Relaxed structures from a DFT study of SOCl2 adsorbed on α-cristobalite SiO2(101) with 4.9 single silanols per nm²

They can include metastable forms and reference structures, such as a clean host or a free molecule. Learned potentials proposed many of the starting structures, and made any amorphous part.

A slab (Cl2H16O65SSi32), relaxed in r2SCAN+rVV10 with the first 40 atoms held:
116
Lattice="12.8567 0 0 -2.0524 12.6918 0 0 0 29" pbc="T T F"
H 7.08 2.814 5
H 3.353 5.987 5
H -0.375 9.16 5
H 8.755 12.333 5
H 1.73 0.184 5.474
H 10.859 3.357 5.474
H 7.132 6.53 5.474
H 3.405 9.703 5.474
O 5.86 1.102 6.332
O 2.133 4.275 6.332
O 11.262 7.448 6.332
O 7.535 10.621 6.332
Si 6.589 2.542 6.355
Si 2.862 5.715 6.355
Si -0.866 8.888 6.355
Si 8.264 12.061 6.355
Si 2.254 0.294 6.843
O 9.267 0.518 6.773
Si 11.383 3.467 6.843
O 5.539 3.691 6.773
Si 7.656 6.64 6.843
O 1.812 6.864 6.773
Si 3.929 9.813 6.843
O 10.941 10.037 6.773
O 0 2.816 6.898
O 9.129 5.989 6.898
O 5.402 9.162 6.898
O 1.675 12.335 6.898
Si 5.232 0.017 7.345
O 2.383 1.84 7.29
Si 1.505 3.19 7.345
O 11.512 5.013 7.29
Si 10.634 6.363 7.345
O 7.785 8.186 7.29
Si 6.907 9.536 7.345
O 4.058 11.358 7.29
O 7.806 2.577 7.414
O 4.078 5.75 7.414
O 0.351 8.923 7.414
O 9.48 12.096 7.414
Si 9.108 1.72 7.849
Si 10.776 11.237 7.85
O 10.407 2.678 7.864
Si 5.378 4.893 7.854
O 6.681 5.848 7.863
Si 1.651 8.064 7.854
O 2.953 9.021 7.863
O -0.774 12.188 7.865
O 5.231 0.634 8.842
O 1.528 3.84 8.818
O 10.658 7.003 8.825
O 6.933 10.183 8.82
O 8.934 1.139 9.345
O 10.54 10.656 9.336
O 5.201 4.326 9.358
O 1.466 7.489 9.353
O 0.119 2.146 10.236
O 9.21 5.337 10.246
O 5.479 8.507 10.217
Si 4.598 0.409 10.31
Si 0.869 3.58 10.261
Si 9.993 6.755 10.267
Si 6.263 9.923 10.258
O 1.759 11.689 10.333
O -0.171 4.77 10.601
O 8.97 7.956 10.606
O 5.238 11.121 10.605
O 3.604 1.629 10.672
Si 9.431 1.349 10.873
Si 5.68 4.54 10.892
Si 1.939 7.691 10.891
Si 11.058 10.839 10.859
O -0.338 10.181 11.014
O 10.903 0.746 11.12
O 7.148 3.919 11.146
O 3.417 7.089 11.131
O -1.644 12.4 11.241
O 9.529 2.914 11.253
O 5.803 6.107 11.268
O 2.047 9.252 11.284
O 5.784 0.421 11.417
Si 12.456 1.098 11.369
O 2.035 3.629 11.376
Si 8.698 4.29 11.377
O 11.153 6.771 11.394
Si 4.96 7.479 11.366
O 7.42 9.943 11.387
Si 1.17 10.607 11.395
Si -0.385 5.9 11.745
Si 8.74 9.083 11.749
Si 5.063 12.254 11.748
O 8.385 0.555 11.814
Si 3.352 2.784 11.786
O 0.894 6.884 11.829
O 10.014 10.073 11.833
O 4.631 3.772 11.851
O -0.169 1.769 12.834
O 5.183 8.192 12.819
O 8.922 4.951 12.852
O 1.164 11.207 12.895
H 0.735 1.725 13.178
O 2.955 2.163 13.228
H 9.832 4.924 13.18
O -0.744 5.187 13.165
H 6.087 8.15 13.162
O 8.379 8.37 13.169
O 4.835 11.552 13.201
H 4.979 10.6 13.259
H 1.967 11.534 13.311
H -0.325 4.341 13.359
H 8.784 7.517 13.356
H 3.55 1.56 13.695
Cl 6.806 2.209 14.285
O 4.662 0.368 14.657
S 5.933 0.634 15.306
Cl 5.475 1.641 17.072

A slab (Cl2H16O65SSi32), relaxed in r2SCAN+rVV10 with the first 40 atoms held:
116
Lattice="12.8567 0 0 -2.0524 12.6918 0 0 0 29" pbc="T T F"
H 7.08 2.814 5
H 3.353 5.987 5
H -0.375 9.16 5
H 8.755 12.333 5
H 1.73 0.184 5.474
H 10.859 3.357 5.474
H 7.132 6.53 5.474
H 3.405 9.703 5.474
O 5.86 1.102 6.332
O 2.133 4.275 6.332
O 11.262 7.448 6.332
O 7.535 10.621 6.332
Si 6.589 2.542 6.355
Si 2.862 5.715 6.355
Si -0.866 8.888 6.355
Si 8.264 12.061 6.355
Si 2.254 0.294 6.843
O 9.267 0.518 6.773
Si 11.383 3.467 6.843
O 5.539 3.691 6.773
Si 7.656 6.64 6.843
O 1.812 6.864 6.773
Si 3.929 9.813 6.843
O 10.941 10.037 6.773
O 0 2.816 6.898
O 9.129 5.989 6.898
O 5.402 9.162 6.898
O 1.675 12.335 6.898
Si 5.232 0.017 7.345
O 2.383 1.84 7.29
Si 1.505 3.19 7.345
O 11.512 5.013 7.29
Si 10.634 6.363 7.345
O 7.785 8.186 7.29
Si 6.907 9.536 7.345
O 4.058 11.358 7.29
O 7.806 2.577 7.414
O 4.078 5.75 7.414
O 0.351 8.923 7.414
O 9.48 12.096 7.414
Si 9.106 1.721 7.846
O 10.408 2.674 7.864
Si 5.378 4.891 7.853
O 6.679 5.848 7.862
Si 1.65 8.064 7.853
O 2.952 9.02 7.864
Si 10.78 11.237 7.853
O -0.776 12.194 7.864
O 5.249 0.658 8.824
O 1.532 3.844 8.819
O 10.66 7.01 8.82
O 6.902 10.174 8.829
O 8.914 1.144 9.343
O 5.198 4.3 9.346
O 1.454 7.485 9.348
O 10.595 10.657 9.351
O 0.087 2.194 10.241
O 9.176 5.384 10.245
Si 4.584 0.427 10.27
Si 0.866 3.614 10.264
Si 9.983 6.788 10.261
O 5.464 8.551 10.307
Si 6.25 9.964 10.291
O 1.744 11.703 10.264
O 3.569 1.64 10.599
O -0.156 4.817 10.598
O 8.988 8.016 10.584
O 5.255 11.188 10.637
Si 9.411 1.387 10.862
Si 5.673 4.53 10.88
Si 1.941 7.696 10.881
Si 11.078 10.879 10.882
O 10.88 0.768 11.105
O 7.144 3.919 11.142
O 3.405 7.07 11.114
O -0.313 10.264 11.137
O 9.538 2.955 11.213
O 5.793 6.1 11.22
O 2.065 9.264 11.243
O -1.654 12.45 11.231
O 5.749 0.461 11.391
Si 12.429 1.136 11.355
O 2.023 3.632 11.393
Si 8.687 4.319 11.372
O 11.141 6.798 11.391
Si 4.944 7.463 11.4
O 7.437 9.994 11.394
Si 1.236 10.639 11.385
Si 3.344 2.765 11.746
Si -0.393 5.939 11.746
Si 8.748 9.119 11.747
O 8.376 0.614 11.838
O 4.619 3.754 11.833
O 0.881 6.928 11.836
O 10.013 10.131 11.849
Si 5.031 12.325 11.775
O -0.224 1.77 12.844
O 8.926 4.972 12.845
O 5.104 8.054 12.897
O 1.457 11.294 12.859
H 0.677 1.728 13.194
O 2.982 2.051 13.165
H 9.836 4.933 13.174
O -0.76 5.223 13.162
H 5.999 8.172 13.237
O 8.415 8.393 13.161
H 2.336 11.188 13.244
O 4.708 11.695 13.23
H 8.793 7.523 13.328
H 3.435 1.231 13.385
H -0.308 4.404 13.389
H 5.449 11.372 13.757
S 8.407 12.291 14.082
O 7.363 11.334 14.374
Cl 9.835 1.434 14.859
Cl 9.967 11.901 15.406

A slab (Cl2H16O65SSi32), relaxed in r2SCAN+rVV10 with the first 40 atoms held:
116
Lattice="12.8567 0 0 -2.0524 12.6918 0 0 0 29" pbc="T T F"
H 7.08 2.814 5
H 3.353 5.987 5
H -0.375 9.16 5
H 8.755 12.333 5
H 1.73 0.184 5.474
H 10.859 3.357 5.474
H 7.132 6.53 5.474
H 3.405 9.703 5.474
O 5.86 1.102 6.332
O 2.133 4.275 6.332
O 11.262 7.448 6.332
O 7.535 10.621 6.332
Si 6.589 2.542 6.355
Si 2.862 5.715 6.355
Si -0.866 8.888 6.355
Si 8.264 12.061 6.355
Si 2.254 0.294 6.843
O 9.267 0.518 6.773
Si 11.383 3.467 6.843
O 5.539 3.691 6.773
Si 7.656 6.64 6.843
O 1.812 6.864 6.773
Si 3.929 9.813 6.843
O 10.941 10.037 6.773
O 0 2.816 6.898
O 9.129 5.989 6.898
O 5.402 9.162 6.898
O 1.675 12.335 6.898
Si 5.232 0.017 7.345
O 2.383 1.84 7.29
Si 1.505 3.19 7.345
O 11.512 5.013 7.29
Si 10.634 6.363 7.345
O 7.785 8.186 7.29
Si 6.907 9.536 7.345
O 4.058 11.358 7.29
O 7.806 2.577 7.414
O 4.078 5.75 7.414
O 0.351 8.923 7.414
O 9.48 12.096 7.414
Si 9.107 1.72 7.848
O 10.408 2.676 7.864
Si 5.378 4.891 7.853
O 6.679 5.848 7.863
Si 1.651 8.064 7.852
O 2.952 9.021 7.863
Si 10.78 11.236 7.852
O -0.777 12.195 7.864
O 5.245 0.663 8.821
O 1.521 3.843 8.821
O 10.662 7.01 8.82
O 6.901 10.175 8.83
O 8.927 1.142 9.345
O 5.197 4.299 9.345
O 1.46 7.485 9.348
O 10.592 10.65 9.347
O 9.167 5.392 10.245
Si 4.569 0.434 10.263
O 0.068 2.208 10.256
Si 0.855 3.625 10.268
Si 9.976 6.794 10.257
O 5.457 8.556 10.305
Si 6.246 9.968 10.291
O 1.723 11.714 10.252
O 3.558 1.652 10.588
O -0.159 4.834 10.604
O 8.982 8.027 10.567
O 5.25 11.193 10.635
Si 9.405 1.39 10.871
Si 5.67 4.532 10.879
Si 1.942 7.709 10.88
Si 11.072 10.875 10.877
O 10.871 0.768 11.142
O 7.14 3.922 11.145
O 3.403 7.08 11.129
O -0.318 10.263 11.137
O 9.536 2.961 11.209
O 5.789 6.102 11.215
O 2.068 9.279 11.229
O -1.66 12.45 11.213
O 5.73 0.462 11.387
Si 12.424 1.134 11.359
O 2.016 3.642 11.394
Si 8.684 4.323 11.371
O 11.129 6.808 11.391
Si 4.945 7.468 11.401
O 7.428 9.995 11.399
Si 1.23 10.648 11.377
Si 3.336 2.771 11.741
Si -0.398 5.961 11.748
Si 8.743 9.119 11.742
O 8.351 0.63 11.833
O 4.614 3.757 11.832
O 0.876 6.951 11.835
O 10.009 10.129 11.847
Si 5.018 12.334 11.768
O 8.924 4.976 12.844
O 1.454 11.306 12.848
O -0.205 1.746 12.856
O 5.128 8.056 12.898
O 8.41 8.365 13.143
H 0.706 1.726 13.185
O 2.968 2.053 13.156
H 9.83 4.927 13.179
O -0.764 5.262 13.173
H 6.032 8.146 13.224
H 2.336 11.206 13.231
O 4.683 11.703 13.222
H 8.786 7.49 13.289
H 3.428 1.24 13.386
H -0.237 4.517 13.472
H 5.412 11.385 13.766
S 8.911 12.592 14.372
Cl 9.825 1.606 14.772
Cl 7.469 11.133 14.982
O 9.97 12.526 15.338

A slab (Cl2H16O65SSi32), relaxed in r2SCAN+rVV10 with the first 40 atoms held:
116
Lattice="12.8567 0 0 -2.0524 12.6918 0 0 0 29" pbc="T T F"
H 7.08 2.814 5
H 3.353 5.987 5
H -0.375 9.16 5
H 8.755 12.333 5
H 1.73 0.184 5.474
H 10.859 3.357 5.474
H 7.132 6.53 5.474
H 3.405 9.703 5.474
O 5.86 1.102 6.332
O 2.133 4.275 6.332
O 11.262 7.448 6.332
O 7.535 10.621 6.332
Si 6.589 2.542 6.355
Si 2.862 5.715 6.355
Si -0.866 8.888 6.355
Si 8.264 12.061 6.355
Si 2.254 0.294 6.843
O 9.267 0.518 6.773
Si 11.383 3.467 6.843
O 5.539 3.691 6.773
Si 7.656 6.64 6.843
O 1.812 6.864 6.773
Si 3.929 9.813 6.843
O 10.941 10.037 6.773
O 0 2.816 6.898
O 9.129 5.989 6.898
O 5.402 9.162 6.898
O 1.675 12.335 6.898
Si 5.232 0.017 7.345
O 2.383 1.84 7.29
Si 1.505 3.19 7.345
O 11.512 5.013 7.29
Si 10.634 6.363 7.345
O 7.785 8.186 7.29
Si 6.907 9.536 7.345
O 4.058 11.358 7.29
O 7.806 2.577 7.414
O 4.078 5.75 7.414
O 0.351 8.923 7.414
O 9.48 12.096 7.414
Si 10.774 11.237 7.849
Si 9.108 1.719 7.852
O 10.408 2.677 7.864
Si 5.378 4.893 7.855
O 6.681 5.848 7.863
Si 1.65 8.066 7.854
O 2.954 9.019 7.864
O -0.775 12.187 7.866
O 5.241 0.626 8.844
O 1.53 3.83 8.823
O 10.667 7.008 8.821
O 6.944 10.178 8.821
O 10.523 10.656 9.334
O 8.934 1.149 9.353
O 5.195 4.335 9.362
O 1.455 7.507 9.359
O 0.118 2.127 10.239
O 9.219 5.324 10.216
O 5.481 8.504 10.216
Si 4.599 0.39 10.307
Si 0.874 3.56 10.267
Si 9.997 6.745 10.258
Si 6.273 9.918 10.256
O 1.726 11.684 10.292
O -0.165 4.751 10.606
O 8.967 7.938 10.599
O 5.254 11.123 10.589
O 3.613 1.618 10.661
Si 9.419 1.359 10.886
Si 5.675 4.543 10.897
Si 1.926 7.691 10.898
Si 11.044 10.827 10.855
O -0.347 10.172 10.987
O 10.89 0.75 11.136
O 7.149 3.934 11.136
O 3.407 7.096 11.121
O 9.526 2.923 11.271
O 5.787 6.108 11.288
O 2.025 9.247 11.333
O -1.663 12.384 11.256
O 5.775 0.378 11.42
Si 12.447 1.089 11.376
O 2.036 3.602 11.386
Si 8.698 4.303 11.369
O 11.155 6.757 11.387
Si 4.949 7.484 11.365
O 7.426 9.927 11.388
Si 1.159 10.613 11.37
Si -0.388 5.883 11.745
Si 8.74 9.057 11.749
Si 5.069 12.239 11.749
O 8.361 0.58 11.826
Si 3.361 2.76 11.784
O 0.889 6.871 11.834
O 10.016 10.047 11.834
O 4.632 3.76 11.851
O -0.167 1.766 12.838
O 8.927 5.008 12.823
O 5.144 8.215 12.814
O 1.249 11.332 12.819
H 0.74 1.719 13.174
O 2.98 2.116 13.222
H 9.833 4.964 13.161
O -0.747 5.171 13.166
H 6.043 8.192 13.172
O 8.39 8.328 13.163
H 4.877 10.524 13.171
O 4.936 11.488 13.191
H -0.355 4.309 13.342
H 8.712 7.427 13.285
H 3.582 1.489 13.64
H 1.576 10.848 13.582
O 5.014 0.583 14.672
S 3.803 12.459 15.506
Cl 2.963 10.508 15.56
Cl 5.407 0.283 17.48
